Relaxed point defects in YScCu2S4 (P21/m)

Each is one defect in a periodic cell, named by the atoms that it adds and removes. Nearby atoms may have rearranged, and its site needn't be the most stable one. Unless it was free, the lattice is the bulk crystal's, which may come from another functional.

One S vacancy (Cu24S47Sc12Y12), relaxed in r2SCAN:
95
Lattice="-0.0277 0 -12.3385 -13.0988 0 -12.4361 0.0415 11.5749 18.5077" pbc="T T T"
Y -11.349 0.965 -18.437
S -12.643 2.913 -17.057
S -9.063 0.965 -17.012
Sc -4.928 0.965 -15.448
Cu -12.43 2.888 -14.733
S -7.12 0.965 -14.002
S -10.28 2.882 -13.961
Cu -5.98 2.881 -13.07
Y -11.212 0.965 -12.382
Y -11.26 4.821 -12.432
Cu -7.153 0.965 -11.658
S -12.549 2.898 -10.884
S -12.571 6.752 -10.913
S -2.754 0.965 -10.763
S -6.017 2.88 -10.722
S -9.169 4.845 -10.689
S -9.145 0.965 -10.577
Cu -0.598 0.965 -9.994
Sc -4.804 0.965 -9.301
Sc -8.218 2.986 -9.347
Cu -12.428 6.739 -8.585
Cu -12.323 2.846 -8.547
S -7.093 4.846 -7.858
S -4.099 2.858 -7.805
S -10.288 6.736 -7.783
S -0.5 0.965 -7.662
S -10.18 2.805 -7.683
Cu -8.259 0.965 -6.921
Cu -6.127 2.204 -6.924
Cu -5.96 6.688 -6.885
Y -11.246 8.683 -6.263
Y -1.884 2.891 -6.199
Y -11.234 4.813 -6.223
Cu -7.13 4.635 -5.578
S -12.557 6.752 -4.744
S -12.535 10.606 -4.715
S -2.798 0.965 -4.632
S -5.986 2.895 -4.587
S -2.794 4.833 -4.645
S -5.998 6.762 -4.566
S -9.14 4.823 -4.527
S -9.155 8.659 -4.52
Cu -0.677 0.965 -3.802
Cu -0.663 4.85 -3.837
Sc -8.184 2.884 -3.215
Sc -8.204 10.518 -3.178
Sc -4.862 4.784 -3.108
Sc -8.19 6.732 -3.147
Sc -4.854 8.658 -3.06
Cu -12.414 6.765 -2.415
Cu -12.309 10.658 -2.378
S -3.911 2.873 -1.727
S -7.058 4.811 -1.673
S -3.91 6.735 -1.727
S -7.079 8.658 -1.689
S -10.274 6.768 -1.614
S -0.469 0.965 -1.478
S -0.492 4.823 -1.51
S -10.166 10.699 -1.514
Cu -5.946 6.816 -0.716
Y -11.221 8.691 -0.053
Y -1.805 2.898 -0.005
Y -1.812 6.747 -0.009
Cu -7.116 8.869 0.591
Cu -7.099 4.832 0.654
S -2.78 8.671 1.524
S -12.602 10.591 1.451
S -2.765 4.813 1.557
S -5.984 6.742 1.603
S -9.126 8.681 1.642
S -5.972 10.609 1.583
Cu -0.617 4.821 2.336
Cu -0.649 8.654 2.332
Sc -8.176 6.772 3.022
Sc -8.171 10.62 2.954
Sc -4.84 4.846 3.109
Sc -4.848 8.72 3.061
Cu -12.388 10.616 3.775
S -3.896 6.769 4.442
S -3.897 10.631 4.443
S -7.045 8.694 4.496
S -10.239 10.622 4.546
S -0.449 4.79 4.661
S -0.478 8.681 4.659
Cu -5.938 10.623 5.437
Y -1.798 6.757 6.161
Y -1.791 10.606 6.164
Cu -7.086 8.672 6.823
S -2.752 8.691 7.726
S -5.975 10.624 7.785
Cu -0.603 8.683 8.505
S -4.058 10.646 10.703
S -0.435 8.714 10.831
Cu -6.086 11.3 11.584
Y -1.843 10.613 12.308
